Relaxed point defects in Zn2GeSiN4 (P21)

Each is one defect in a periodic cell, named by the atoms that it adds and removes. Nearby atoms may have rearranged, and its site needn't be the most stable one. Unless it was free, the lattice is the bulk crystal's, which may come from another functional.

Al in place of one Zn atom (AlGe8N32Si8Zn15, charge +1), relaxed in r2SCAN:
64
Lattice="-5.3192 5.0975 -6.3381 -5.3192 -5.0975 -6.3381 -5.3658 5.0975 6.3457" pbc="T T T"
Al -10.202 -0.02 -10.324
N -7.637 1.872 -8.785
Ge -7.57 0.023 -8.663
Zn -11.079 2.554 -8.687
N -8.596 -0.514 -7.207
Si -10.254 0.003 -7.116
Zn -8.473 2.558 -7.103
N -10.359 1.744 -6.952
N -5.609 -0.825 -5.715
N -10.982 4.293 -5.718
Si -5.722 -2.571 -5.581
Zn -7.505 0.008 -5.562
Si -11.064 2.543 -5.567
Si -5.715 2.536 -5.559
N -5.575 4.33 -5.628
Zn -12.851 5.103 -5.568
Zn -7.54 5.113 -5.575
N -7.383 -3.063 -5.461
N -12.732 2.046 -5.454
N -7.378 2.048 -5.465
N -4.844 -3.189 -4.146
N -10.197 2.035 -4.131
N -4.856 2.045 -4.119
Zn -10.265 -0.005 -3.978
Zn -4.918 0.001 -3.971
Ge -8.41 2.563 -3.993
Zn -10.255 5.104 -3.979
N -8.354 -0.669 -3.886
N -13.783 4.449 -3.862
N -8.347 4.421 -3.891
N -2.318 1.875 -2.454
N -7.66 6.977 -2.455
N -7.658 1.876 -2.448
Zn -11.09 2.544 -2.36
Ge -7.605 5.125 -2.357
Zn -11.091 7.643 -2.351
Ge -7.604 0.018 -2.34
Ge -2.265 0.014 -2.34
Zn -5.757 2.535 -2.348
N -5.754 4.636 -2.311
N -5.812 -0.516 -2.206
N -11.156 4.588 -2.202
N -8.625 -0.515 -0.865
N -3.283 -0.514 -0.868
N -8.608 4.589 -0.881
Si -10.279 0.004 -0.752
Si -4.95 -0.007 -0.762
Zn -8.49 2.559 -0.767
Zn -3.152 2.554 -0.768
Si -10.28 5.089 -0.756
Zn -8.492 7.654 -0.768
N -10.374 1.745 -0.613
N -5.037 1.743 -0.616
N -10.376 6.844 -0.595
N -5.668 4.293 0.578
Si -5.745 2.545 0.761
Zn -7.542 5.109 0.778
N -7.408 2.031 0.878
N -4.883 2.049 2.206
Ge -8.42 2.553 2.35
Ge -3.095 2.574 2.34
Ge -8.433 7.655 2.351
N -8.383 4.407 2.46
N -5.844 4.581 4.169

Al in place of one Zn atom (AlGe8N32Si8Zn15, charge -1), loosely relaxed in r2SCAN:
64
Lattice="-5.3192 5.0975 -6.3381 -5.3192 -5.0975 -6.3381 -5.3658 5.0975 6.3457" pbc="T T T"
N -10.759 1.574 -10.356
Al -10.293 -0.134 -10.284
N -7.67 1.922 -8.89
Ge -7.583 0.089 -8.714
Zn -11.107 2.513 -8.681
N -8.584 -0.462 -7.241
Zn -8.456 2.55 -7.17
Si -10.242 -0.007 -7.107
N -10.36 1.733 -6.939
N -5.621 -0.859 -5.692
N -10.937 4.288 -5.717
N -5.577 4.255 -5.653
Zn -7.488 -0.027 -5.574
Si -11.048 2.546 -5.563
Si -5.727 2.496 -5.564
Zn -7.508 5.161 -5.553
N -7.465 -3.008 -5.545
Si -5.713 -2.648 -5.474
N -7.392 2.022 -5.47
N -12.718 2.073 -5.461
Zn -12.828 5.113 -5.544
N -10.194 2.032 -4.117
N -4.852 2.031 -4.115
Zn -10.244 -0.017 -3.963
Zn -4.837 -0.045 -3.975
Ge -8.403 2.55 -3.995
Zn -10.23 5.107 -3.969
N -8.329 -0.68 -3.872
N -13.814 4.437 -3.873
N -8.325 4.406 -3.885
N -7.669 1.852 -2.445
N -2.272 1.929 -2.431
N -7.75 6.963 -2.4
Zn -11.135 7.641 -2.394
Ge -7.584 -0.004 -2.325
Ge -2.201 0.063 -2.32
Zn -5.765 2.481 -2.326
Zn -11.059 2.559 -2.308
Ge -7.595 5.123 -2.345
N -5.786 -0.54 -2.198
N -5.778 4.533 -2.226
N -11.162 4.595 -2.208
N -3.239 -0.522 -0.869
N -8.614 4.569 -0.873
N -8.598 -0.527 -0.842
Si -4.901 -0.018 -0.766
Zn -3.144 2.621 -0.802
Si -10.255 -0.022 -0.724
Zn -8.476 2.54 -0.707
Si -10.293 5.056 -0.741
Zn -8.541 7.648 -0.742
N -10.373 1.708 -0.564
N -4.967 1.727 -0.64
N -10.402 6.806 -0.591
N -5.608 4.284 0.603
Si -5.677 2.523 0.742
Zn -7.494 5.127 0.748
N -7.274 1.979 0.81
Ge -8.524 2.675 2.138
N -4.85 2.038 2.204
Ge -3.065 2.555 2.338
Ge -8.416 7.642 2.363
N -8.249 4.57 2.461
N -5.793 4.578 4.184

Al in place of one Zn atom (AlGe8N32Si8Zn15, charge +1), relaxed in HSE06:
64
Lattice="-5.3192 5.0975 -6.3381 -5.3192 -5.0975 -6.3381 -5.3658 5.0975 6.3457" pbc="T T T"
Zn -10.229 -0.002 -10.323
Ge -7.58 0.007 -8.681
N -7.707 1.894 -8.707
Zn -11.086 2.552 -8.713
N -8.59 -0.507 -7.215
Si -10.247 -0.01 -7.101
Al -8.485 2.528 -7.106
N -10.247 1.78 -6.928
N -5.627 -0.806 -5.735
N -10.964 4.287 -5.721
N -5.628 4.296 -5.741
Si -5.72 -2.554 -5.575
Zn -7.503 -0.011 -5.566
N -7.443 2.085 -5.558
Si -5.725 2.556 -5.594
Zn -12.858 5.099 -5.567
Zn -7.506 5.106 -5.567
N -7.384 -3.067 -5.456
N -12.714 2.032 -5.459
Si -11.062 2.552 -5.549
N -4.871 2.052 -4.154
N -4.845 -3.052 -4.139
N -10.194 2.045 -4.123
Zn -10.249 -0.006 -3.975
Zn -4.912 0.002 -3.986
Ge -8.416 2.572 -3.992
Zn -10.246 5.102 -3.974
N -8.336 -0.681 -3.884
N -13.684 4.412 -3.872
N -8.335 4.415 -3.883
N -2.346 1.848 -2.454
N -7.651 1.868 -2.477
Ge -2.258 0.003 -2.355
N -7.657 6.964 -2.448
Zn -11.088 7.647 -2.355
Ge -7.601 0.017 -2.346
Zn -11.112 2.547 -2.345
Zn -5.745 2.553 -2.349
Ge -7.602 5.114 -2.341
N -5.816 -0.504 -2.202
N -11.165 4.605 -2.201
N -5.81 4.615 -2.191
N -3.29 -0.648 -0.896
N -8.621 -0.505 -0.882
N -8.625 4.581 -0.883
Si -10.282 0.002 -0.766
Si -4.95 -0.026 -0.765
Zn -8.488 2.547 -0.764
Zn -3.149 2.554 -0.761
Si -10.285 5.091 -0.765
Zn -8.496 7.656 -0.765
N -10.38 1.746 -0.606
N -5.022 1.719 -0.597
N -10.387 6.839 -0.609
N -5.641 4.291 0.605
Si -5.736 2.54 0.775
Zn -7.535 5.093 0.764
N -7.399 2.034 0.912
N -4.87 2.051 2.216
Ge -8.437 7.655 2.344
Ge -8.436 2.572 2.357
Ge -3.08 2.565 2.351
N -8.367 4.415 2.457
N -5.843 4.593 4.142

Al in place of one Zn atom (AlGe8N32Si8Zn15, atomic moments summing to 0.6 μB), relaxed in HSE06:
64
Lattice="-5.3192 5.0975 -6.3381 -5.3192 -5.0975 -6.3381 -5.3658 5.0975 6.3457" pbc="T T T"
Zn -10.235 0.005 -10.311
Ge -7.585 0.019 -8.668
N -7.712 1.907 -8.691
Zn -11.091 2.559 -8.7
N -8.596 -0.505 -7.201
Si -10.252 -0.009 -7.087
Al -8.493 2.537 -7.092
N -10.252 1.777 -6.912
N -5.63 -0.808 -5.726
N -10.969 4.285 -5.71
N -5.631 4.295 -5.73
Si -5.724 -2.553 -5.564
Zn -7.506 0 -5.555
N -7.448 2.092 -5.55
Si -5.733 2.557 -5.584
Zn -12.864 5.107 -5.555
Zn -7.512 5.113 -5.558
N -12.717 2.034 -5.452
Si -11.067 2.552 -5.538
N -7.387 -3.061 -5.446
N -4.854 -3.047 -4.127
N -10.203 2.05 -4.111
N -4.883 2.055 -4.142
Zn -10.255 0.001 -3.964
Zn -4.92 0.008 -3.974
Ge -8.421 2.585 -3.981
Zn -10.254 5.107 -3.963
N -8.343 -0.667 -3.872
N -13.692 4.425 -3.861
N -8.342 4.43 -3.871
N -7.656 1.881 -2.462
N -2.35 1.86 -2.443
N -7.661 6.975 -2.436
Ge -7.607 0.03 -2.33
Ge -2.262 0.013 -2.338
Zn -11.118 2.552 -2.333
Zn -5.75 2.56 -2.337
Ge -7.607 5.125 -2.324
Zn -11.095 7.653 -2.341
N -5.821 -0.501 -2.189
N -11.167 4.607 -2.188
N -5.813 4.62 -2.178
N -3.303 -0.645 -0.882
N -8.63 -0.501 -0.868
N -8.632 4.586 -0.868
Si -10.29 0.003 -0.754
Si -4.958 -0.026 -0.752
Zn -8.495 2.554 -0.75
Si -10.29 5.093 -0.752
Zn -8.503 7.662 -0.752
Zn -3.155 2.558 -0.749
N -10.388 1.744 -0.592
N -5.03 1.717 -0.582
N -10.394 6.838 -0.595
N -5.642 4.289 0.615
Si -5.74 2.54 0.787
Zn -7.539 5.099 0.776
N -7.403 2.04 0.922
N -4.878 2.054 2.228
Ge -8.441 2.583 2.369
Ge -3.086 2.577 2.361
Ge -8.445 7.665 2.351
N -8.374 4.428 2.469
N -5.844 4.596 4.153

Al in place of one Zn atom (AlGe8N32Si8Zn15, charge -1), loosely relaxed in HSE06:
64
Lattice="-5.3192 5.0975 -6.3381 -5.3192 -5.0975 -6.3381 -5.3658 5.0975 6.3457" pbc="T T T"
Zn -10.225 -0.014 -10.304
Zn -11.069 2.576 -8.674
Ge -7.598 0.049 -8.629
N -7.75 1.927 -8.641
N -8.616 -0.535 -7.196
Si -10.269 -0.025 -7.094
N -10.301 1.735 -6.933
Al -8.519 2.562 -6.861
N -5.582 -0.823 -5.719
N -7.198 1.903 -5.651
N -11.018 4.312 -5.706
N -5.598 4.276 -5.719
Zn -7.477 -0.046 -5.56
Si -5.624 2.508 -5.619
Zn -12.877 5.111 -5.564
Si -5.708 -2.559 -5.549
N -12.697 2.068 -5.461
Si -10.978 2.553 -5.482
Zn -7.51 5.087 -5.54
N -7.382 -3.061 -5.446
Ge -8.613 2.676 -4.307
N -4.798 2.052 -4.15
N -4.849 -3.055 -4.107
Zn -4.898 0.019 -3.972
Zn -10.257 5.11 -3.961
N -8.362 -0.697 -3.895
Zn -10.285 -0.017 -3.941
N -10.419 1.958 -3.948
N -13.667 4.437 -3.838
N -8.347 4.511 -3.838
N -7.737 1.931 -2.637
Ge -7.631 0.101 -2.4
N -2.391 1.851 -2.404
Zn -5.828 2.546 -2.421
N -7.625 6.993 -2.437
Ge -2.273 0.009 -2.324
Zn -11.166 2.566 -2.257
Ge -7.593 5.136 -2.313
Zn -11.115 7.629 -2.305
N -5.841 -0.47 -2.203
N -11.178 4.635 -2.158
N -5.81 4.592 -2.191
N -3.313 -0.61 -0.88
N -8.621 -0.455 -0.908
N -8.601 4.57 -0.855
Si -10.289 -0.003 -0.752
Zn -8.486 2.539 -0.845
Zn -8.407 7.714 -0.759
Si -4.982 -0.013 -0.747
Zn -3.2 2.545 -0.736
Si -10.248 5.102 -0.747
N -10.382 1.735 -0.57
N -5.077 1.731 -0.596
N -10.233 6.85 -0.642
N -5.662 4.281 0.614
Si -5.765 2.543 0.788
Zn -7.531 5.136 0.787
N -7.428 2.047 0.925
N -4.894 2.063 2.231
Ge -8.44 2.578 2.397
Ge -3.089 2.553 2.369
Ge -8.385 7.671 2.362
N -8.359 4.422 2.473
N -5.871 4.563 4.189

Sn in place of one Zn atom (Ge8N32Si8SnZn15, charge +2), loosely relaxed in r2SCAN:
64
Lattice="-5.3192 5.0975 -6.3381 -5.3192 -5.0975 -6.3381 -5.3658 5.0975 6.3457" pbc="T T T"
Sn -10.239 -0.033 -10.318
N -7.64 1.875 -8.789
Ge -7.532 0.032 -8.643
Zn -11.098 2.596 -8.641
N -8.596 -0.517 -7.221
Si -10.242 0.005 -7.061
Zn -8.47 2.558 -7.106
N -10.35 1.742 -6.95
N -5.629 -0.801 -5.718
N -10.967 4.289 -5.722
N -5.647 4.292 -5.74
Si -5.743 -2.533 -5.605
Zn -7.52 0.004 -5.555
Si -11.053 2.543 -5.566
Si -5.733 2.497 -5.587
Zn -12.811 5.111 -5.604
Zn -7.603 5.128 -5.6
N -7.383 -3.065 -5.458
N -12.719 2.036 -5.47
N -7.388 2.03 -5.465
N -4.848 -3.062 -4.133
N -10.195 2.038 -4.128
N -4.857 2.095 -4.123
Zn -10.256 0.001 -3.977
Zn -4.924 0.005 -3.971
Ge -8.41 2.559 -3.993
Zn -10.246 5.098 -3.985
N -8.354 -0.676 -3.883
N -13.665 4.414 -3.874
N -8.324 4.417 -3.891
N -7.653 6.97 -2.452
N -7.672 1.87 -2.446
N -2.31 1.873 -2.448
Zn -11.085 2.547 -2.365
Zn -11.082 7.644 -2.361
Ge -7.611 0.017 -2.342
Ge -2.26 0.017 -2.342
Zn -5.773 2.473 -2.32
Ge -7.659 5.125 -2.328
N -5.816 -0.494 -2.208
N -11.136 4.583 -2.202
N -5.825 4.579 -2.192
N -8.631 -0.513 -0.865
N -3.288 -0.523 -0.888
N -8.623 4.576 -0.855
Si -10.281 0.014 -0.807
Si -4.945 -0.006 -0.764
Zn -8.491 2.554 -0.763
Zn -3.154 2.555 -0.772
Si -10.282 5.088 -0.754
Zn -8.493 7.658 -0.767
N -10.377 1.744 -0.602
N -5.026 1.739 -0.602
N -10.373 6.836 -0.609
N -5.656 4.287 0.609
Si -5.735 2.539 0.773
Zn -7.528 5.105 0.772
N -7.404 2.032 0.878
N -4.876 2.036 2.213
Ge -8.384 2.594 2.349
Ge -3.094 2.572 2.346
Ge -8.403 7.611 2.342
N -8.381 4.436 2.454
N -5.842 4.582 4.136

Sn in place of one Zn atom (Ge8N32Si8SnZn15), relaxed in r2SCAN:
64
Lattice="-5.3192 5.0975 -6.3381 -5.3192 -5.0975 -6.3381 -5.3658 5.0975 6.3457" pbc="T T T"
Sn -10.422 0.001 -10.311
N -7.633 1.882 -8.793
Ge -7.574 0.026 -8.668
Zn -11.061 2.568 -8.661
N -8.611 -0.518 -7.211
Zn -8.469 2.553 -7.104
Si -10.274 -0.036 -6.993
N -10.349 1.722 -6.929
N -5.73 4.152 -5.999
N -5.667 -0.789 -5.759
N -10.967 4.283 -5.725
Si -5.713 -2.521 -5.59
Zn -7.53 -0.021 -5.562
Si -11.057 2.539 -5.562
Si -5.744 2.477 -5.649
Zn -12.841 5.11 -5.58
Zn -7.516 5.084 -5.575
N -7.363 -3.074 -5.459
N -12.722 2.032 -5.461
N -7.401 1.987 -5.466
N -4.873 2.063 -4.158
N -4.806 -2.832 -4.129
N -10.19 2.045 -4.125
Zn -10.201 0.017 -3.962
Zn -4.904 -0.03 -4.002
Ge -8.397 2.546 -3.991
Zn -10.242 5.073 -3.979
N -8.315 -0.716 -3.87
N -13.676 4.419 -3.884
N -8.337 4.396 -3.866
N -7.671 1.838 -2.447
N -2.327 1.89 -2.444
Zn -11.094 2.54 -2.358
N -7.631 6.934 -2.429
Zn -11.079 7.653 -2.359
Ge -7.584 -0.007 -2.336
Ge -2.239 0.037 -2.345
Zn -5.761 2.474 -2.324
Ge -7.617 5.074 -2.291
N -5.792 -0.495 -2.198
N -11.164 4.568 -2.221
N -5.927 4.426 -1.906
N -8.62 -0.531 -0.876
N -3.272 -0.521 -0.886
Si -10.291 -0.033 -0.843
Si -4.927 -0.01 -0.755
Zn -8.484 2.528 -0.758
Zn -3.147 2.557 -0.754
N -8.655 4.543 -0.847
Si -10.3 5.063 -0.782
Zn -8.495 7.635 -0.766
N -10.375 1.715 -0.599
N -5.009 1.727 -0.577
N -10.36 6.789 -0.647
N -5.612 4.279 0.739
Si -5.71 2.531 0.804
Zn -7.509 5.097 0.754
N -7.379 2.035 0.888
N -4.849 1.999 2.232
Ge -8.376 2.633 2.345
Ge -8.433 7.642 2.34
Ge -3.063 2.529 2.361
N -8.337 4.479 2.45
N -5.817 4.608 4.048

Sn in place of one Zn atom (Ge8N32Si8SnZn15, charge +1, atomic moments summing to 0.7 μB), relaxed in r2SCAN:
64
Lattice="-5.3192 5.0975 -6.3381 -5.3192 -5.0975 -6.3381 -5.3658 5.0975 6.3457" pbc="T T T"
Sn -10.36 0.001 -10.32
N -7.637 1.89 -8.794
Ge -7.562 0.04 -8.659
Zn -11.079 2.592 -8.655
N -8.601 -0.506 -7.212
Zn -8.469 2.566 -7.107
Si -10.254 -0.001 -7.021
N -10.349 1.746 -6.939
N -5.671 4.229 -5.881
N -5.644 -0.786 -5.739
N -10.972 4.299 -5.725
Si -5.727 -2.518 -5.603
Zn -7.521 0.003 -5.559
Si -5.735 2.495 -5.623
Si -11.057 2.554 -5.565
Zn -12.833 5.122 -5.59
Zn -7.552 5.116 -5.59
N -7.372 -3.059 -5.464
N -7.393 2.02 -5.47
N -12.724 2.052 -5.465
N -4.819 -2.94 -4.136
N -10.193 2.05 -4.13
N -4.869 2.085 -4.145
Zn -10.231 0.016 -3.975
Zn -4.915 0.003 -3.988
Ge -8.403 2.563 -3.997
Zn -10.246 5.095 -3.983
N -8.334 -0.687 -3.881
N -13.704 4.44 -3.881
N -8.333 4.417 -3.882
N -7.67 1.865 -2.452
N -2.322 1.895 -2.452
Zn -11.09 2.552 -2.366
N -7.641 6.962 -2.444
Zn -11.081 7.655 -2.366
Ge -7.593 0.015 -2.346
Ge -2.251 0.04 -2.348
Zn -5.767 2.486 -2.323
Ge -7.635 5.109 -2.314
N -5.8 -0.486 -2.206
N -11.157 4.584 -2.216
N -5.868 4.512 -2.039
N -8.62 -0.51 -0.878
N -3.278 -0.51 -0.888
N -8.639 4.572 -0.856
Si -10.281 0.001 -0.837
Si -4.936 0.002 -0.761
Zn -8.487 2.552 -0.767
Zn -3.15 2.567 -0.765
Si -10.293 5.084 -0.774
Zn -8.493 7.658 -0.771
N -10.375 1.739 -0.606
N -5.018 1.744 -0.593
N -10.367 6.821 -0.635
N -5.639 4.293 0.674
Si -5.722 2.545 0.786
Zn -7.522 5.119 0.759
N -7.391 2.045 0.878
N -4.861 2.026 2.219
Ge -8.376 2.628 2.343
Ge -3.077 2.559 2.35
Ge -8.427 7.646 2.339
N -8.361 4.471 2.447
N -5.831 4.603 4.084

Sn in place of one Zn atom (Ge8N32Si8SnZn15, charge +2), relaxed in HSE06:
64
Lattice="-5.3192 5.0975 -6.3381 -5.3192 -5.0975 -6.3381 -5.3658 5.0975 6.3457" pbc="T T T"
Sn -10.236 -0.032 -10.318
N -7.645 1.869 -8.794
Ge -7.535 0.034 -8.643
Zn -11.105 2.596 -8.638
N -8.598 -0.513 -7.23
Si -10.242 0.006 -7.066
Zn -8.473 2.555 -7.102
N -10.356 1.74 -6.944
N -5.621 -0.806 -5.721
N -10.962 4.286 -5.727
N -5.635 4.292 -5.737
Si -5.742 -2.536 -5.604
Zn -7.518 0.001 -5.56
Si -11.053 2.542 -5.562
Si -5.732 2.496 -5.581
Zn -12.808 5.108 -5.607
Zn -7.602 5.124 -5.602
N -12.719 2.041 -5.459
N -7.386 2.036 -5.457
N -7.381 -3.062 -5.45
N -4.84 -3.064 -4.138
N -10.187 2.043 -4.132
N -4.849 2.102 -4.125
Zn -10.253 -0.001 -3.98
Zn -4.919 0.007 -3.973
Ge -8.407 2.56 -3.991
Zn -10.243 5.098 -3.986
N -8.348 -0.681 -3.88
N -13.667 4.412 -3.866
N -8.32 4.412 -3.886
N -7.677 1.866 -2.451
N -2.316 1.868 -2.454
N -7.66 6.967 -2.457
Zn -11.087 2.543 -2.363
Zn -11.085 7.642 -2.358
Ge -7.615 0.019 -2.346
Ge -2.263 0.018 -2.345
Zn -5.776 2.473 -2.32
Ge -7.661 5.128 -2.334
N -5.824 -0.487 -2.205
N -11.144 4.588 -2.198
N -5.829 4.592 -2.197
N -8.631 -0.509 -0.873
N -3.29 -0.518 -0.896
N -8.623 4.581 -0.867
Si -10.279 0.014 -0.808
Si -4.946 -0.007 -0.767
Zn -8.492 2.551 -0.759
Zn -3.155 2.552 -0.768
Si -10.282 5.088 -0.756
Zn -8.495 7.654 -0.763
N -10.381 1.74 -0.597
N -5.031 1.736 -0.598
N -10.378 6.833 -0.602
N -5.654 4.283 0.6
Si -5.735 2.539 0.775
Zn -7.528 5.103 0.769
N -7.402 2.035 0.887
N -4.868 2.043 2.209
Ge -3.092 2.574 2.347
Ge -8.403 7.614 2.345
Ge -8.38 2.592 2.351
N -8.376 4.428 2.459
N -5.852 4.586 4.143

Sn in place of one Zn atom (Ge8N32Si8SnZn15, charge +1, atomic moments summing to 0.7 μB), relaxed in HSE06:
64
Lattice="-5.3192 5.0975 -6.3381 -5.3192 -5.0975 -6.3381 -5.3658 5.0975 6.3457" pbc="T T T"
Sn -10.364 -0.001 -10.321
N -7.642 1.885 -8.798
Ge -7.567 0.044 -8.662
Zn -11.082 2.593 -8.654
N -8.603 -0.5 -7.222
Zn -8.472 2.565 -7.104
Si -10.254 -0.001 -7.023
N -10.355 1.744 -6.933
N -5.657 4.227 -5.881
N -5.636 -0.792 -5.745
N -10.967 4.297 -5.73
Si -5.725 -2.521 -5.601
Zn -7.518 0 -5.565
Si -5.735 2.495 -5.62
Si -11.057 2.555 -5.56
Zn -12.834 5.117 -5.593
Zn -7.549 5.111 -5.591
N -7.369 -3.056 -5.456
N -7.391 2.025 -5.463
N -12.723 2.058 -5.455
N -4.81 -2.951 -4.142
N -10.184 2.057 -4.132
N -4.862 2.09 -4.149
Zn -10.229 0.016 -3.974
Zn -4.911 0.002 -3.99
Ge -8.4 2.563 -3.995
Zn -10.241 5.096 -3.984
N -8.328 -0.691 -3.878
N -13.716 4.438 -3.873
N -8.327 4.411 -3.876
N -7.673 1.861 -2.457
N -2.329 1.892 -2.458
Ge -7.596 0.017 -2.35
Ge -2.256 0.043 -2.351
Zn -11.095 2.551 -2.364
N -7.645 6.958 -2.45
Zn -11.084 7.656 -2.364
Zn -5.769 2.487 -2.321
Ge -7.634 5.112 -2.319
N -5.807 -0.479 -2.203
N -11.168 4.59 -2.214
N -5.868 4.524 -2.043
N -8.619 -0.507 -0.889
N -3.279 -0.504 -0.895
N -8.638 4.575 -0.867
Si -10.278 0 -0.839
Si -4.936 0.004 -0.762
Zn -8.487 2.548 -0.762
Zn -3.15 2.565 -0.762
Si -10.292 5.083 -0.778
Zn -8.495 7.654 -0.769
N -10.378 1.736 -0.602
N -5.022 1.743 -0.588
N -10.372 6.818 -0.63
N -5.635 4.292 0.668
Si -5.722 2.545 0.789
Zn -7.524 5.116 0.761
N -7.388 2.046 0.888
N -4.852 2.034 2.215
Ge -8.374 2.624 2.345
Ge -8.429 7.648 2.34
Ge -3.073 2.561 2.351
N -8.358 4.461 2.454
N -5.841 4.611 4.091

Sn in place of one Zn atom (Ge8N32Si8SnZn15), relaxed in HSE06:
64
Lattice="-5.3192 5.0975 -6.3381 -5.3192 -5.0975 -6.3381 -5.3658 5.0975 6.3457" pbc="T T T"
Sn -10.428 -0.004 -10.314
N -7.638 1.876 -8.798
Ge -7.578 0.027 -8.671
Zn -11.065 2.567 -8.662
N -8.612 -0.515 -7.22
Zn -8.469 2.549 -7.101
Si -10.272 -0.035 -6.995
N -10.354 1.721 -6.924
N -5.72 4.15 -6.004
N -5.662 -0.793 -5.763
N -10.963 4.281 -5.729
Si -5.713 -2.523 -5.587
Zn -7.53 -0.024 -5.565
Si -11.056 2.54 -5.559
Si -5.743 2.478 -5.645
Zn -12.841 5.105 -5.58
Zn -7.514 5.081 -5.58
N -7.362 -3.071 -5.451
N -12.72 2.039 -5.451
N -7.398 1.99 -5.458
N -4.866 2.072 -4.161
N -4.796 -2.832 -4.134
N -10.181 2.053 -4.127
Zn -10.2 0.017 -3.963
Zn -4.903 -0.03 -4.001
Ge -8.393 2.547 -3.991
Zn -10.238 5.071 -3.977
N -8.311 -0.723 -3.865
N -13.685 4.417 -3.877
N -8.329 4.391 -3.863
N -7.676 1.834 -2.454
N -2.333 1.886 -2.451
Zn -11.097 2.536 -2.354
N -7.635 6.929 -2.436
Zn -11.082 7.652 -2.357
Ge -7.587 -0.006 -2.341
Ge -2.243 0.039 -2.349
Zn -5.766 2.476 -2.319
Ge -7.618 5.075 -2.297
N -5.801 -0.49 -2.193
N -11.173 4.572 -2.217
N -5.933 4.436 -1.903
N -8.618 -0.527 -0.885
N -3.274 -0.518 -0.897
N -8.654 4.548 -0.857
Si -10.289 -0.032 -0.847
Si -4.928 -0.009 -0.757
Zn -8.483 2.527 -0.756
Zn -3.146 2.553 -0.752
Si -10.299 5.062 -0.785
Zn -8.496 7.632 -0.764
N -10.377 1.712 -0.591
N -5.013 1.725 -0.572
N -10.365 6.786 -0.642
N -5.607 4.277 0.734
Si -5.71 2.531 0.806
Zn -7.509 5.096 0.754
N -7.378 2.038 0.896
N -4.842 2.005 2.228
Ge -8.371 2.634 2.348
Ge -8.433 7.645 2.342
Ge -3.06 2.529 2.363
N -8.334 4.473 2.455
N -5.827 4.616 4.053

Ga in place of one Zn atom (GaGe8N32Si8Zn15, charge +1), relaxed in r2SCAN:
64
Lattice="-5.3192 5.0975 -6.3381 -5.3192 -5.0975 -6.3381 -5.3658 5.0975 6.3457" pbc="T T T"
Zn -10.232 -0.001 -10.32
Ge -7.574 -0.002 -8.68
N -7.673 1.887 -8.739
Zn -11.092 2.552 -8.714
N -8.593 -0.508 -7.207
Si -10.256 -0.02 -7.102
Ga -8.479 2.542 -7.106
N -10.286 1.767 -6.942
N -5.629 -0.805 -5.728
N -10.969 4.289 -5.718
N -5.634 4.294 -5.733
Si -5.717 -2.555 -5.577
Zn -7.503 -0.016 -5.562
Si -11.068 2.552 -5.552
Si -5.715 2.552 -5.59
Zn -12.86 5.104 -5.565
Zn -7.504 5.116 -5.558
N -7.383 -3.065 -5.465
N -12.72 2.03 -5.466
N -7.42 2.058 -5.522
N -4.854 -3.058 -4.131
N -10.2 2.038 -4.125
N -4.871 2.043 -4.145
Zn -10.25 -0.004 -3.977
Zn -4.915 0.002 -3.982
Ge -8.419 2.571 -3.984
Zn -10.251 5.1 -3.974
N -8.343 -0.676 -3.886
N -13.689 4.419 -3.879
N -8.342 4.421 -3.886
N -7.65 1.872 -2.463
N -2.333 1.863 -2.453
Ge -2.246 0.014 -2.356
Zn -5.745 2.551 -2.355
N -7.66 6.967 -2.447
Zn -11.078 7.647 -2.36
Ge -7.6 0.015 -2.34
Zn -11.102 2.546 -2.347
Ge -7.6 5.112 -2.336
N -5.809 -0.512 -2.206
N -11.154 4.593 -2.205
N -5.805 4.599 -2.201
N -3.284 -0.59 -0.881
N -8.622 -0.512 -0.871
N -8.623 4.579 -0.871
Si -10.284 -0.002 -0.763
Si -4.959 -0.016 -0.763
Zn -8.49 2.552 -0.767
Zn -3.148 2.554 -0.765
Si -10.285 5.089 -0.762
Zn -8.495 7.656 -0.769
N -10.374 1.744 -0.61
N -5.024 1.729 -0.607
N -10.383 6.839 -0.614
N -5.648 4.291 0.612
Si -5.737 2.539 0.772
Zn -7.536 5.098 0.767
N -7.402 2.032 0.896
N -4.878 2.041 2.216
Ge -8.439 2.573 2.344
Ge -3.087 2.564 2.345
Ge -8.439 7.657 2.341
N -8.371 4.423 2.456
N -5.832 4.585 4.135

Ga in place of one Zn atom (GaGe8N32Si8Zn15, charge -1), loosely relaxed in r2SCAN:
64
Lattice="-5.3192 5.0975 -6.3381 -5.3192 -5.0975 -6.3381 -5.3658 5.0975 6.3457" pbc="T T T"
Zn -10.234 -0.008 -10.305
Zn -11.1 2.575 -8.694
Ge -7.594 0.058 -8.623
N -7.723 1.94 -8.638
N -8.625 -0.525 -7.187
Si -10.299 -0.037 -7.106
N -10.454 1.692 -6.984
Ga -8.543 2.622 -6.804
N -5.584 -0.83 -5.723
N -11.004 4.311 -5.73
N -5.612 4.268 -5.717
Si -5.709 -2.563 -5.554
Zn -7.483 -0.08 -5.554
Si -5.609 2.503 -5.569
Zn -12.869 5.118 -5.566
Zn -7.511 5.107 -5.554
N -7.385 -3.058 -5.452
N -7.161 1.847 -5.468
Si -11.022 2.547 -5.543
N -12.724 2.069 -5.449
Ge -8.515 2.62 -4.262
N -4.86 -3.059 -4.102
N -4.773 2.053 -4.11
Zn -10.274 -0.007 -3.962
Zn -4.902 0.025 -3.98
N -10.331 1.985 -4.034
Zn -10.266 5.099 -3.974
N -8.375 -0.702 -3.889
N -8.36 4.471 -3.877
N -13.671 4.474 -3.845
N -7.73 1.918 -2.568
Ge -7.632 0.08 -2.384
N -2.31 1.899 -2.411
Zn -5.821 2.531 -2.407
N -7.654 6.968 -2.443
Ge -2.252 0.049 -2.342
Zn -11.092 2.572 -2.3
Ge -7.6 5.108 -2.336
Zn -11.113 7.64 -2.304
N -5.834 -0.48 -2.217
N -11.166 4.626 -2.172
N -5.815 4.555 -2.215
N -8.62 -0.486 -0.888
N -3.298 -0.483 -0.896
N -8.603 4.563 -0.857
Si -10.287 -0.012 -0.751
Si -4.978 0.018 -0.769
Zn -8.487 2.539 -0.81
Zn -3.188 2.546 -0.751
Zn -8.428 7.688 -0.761
Si -10.252 5.096 -0.75
N -10.378 1.728 -0.577
N -5.082 1.755 -0.601
N -10.273 6.844 -0.623
N -5.675 4.28 0.621
Si -5.778 2.546 0.789
Zn -7.538 5.142 0.779
N -7.437 2.043 0.927
N -4.911 2.044 2.228
Ge -3.107 2.546 2.364
Ge -8.446 2.586 2.407
Ge -8.375 7.705 2.38
N -8.361 4.438 2.467
N -5.849 4.572 4.165
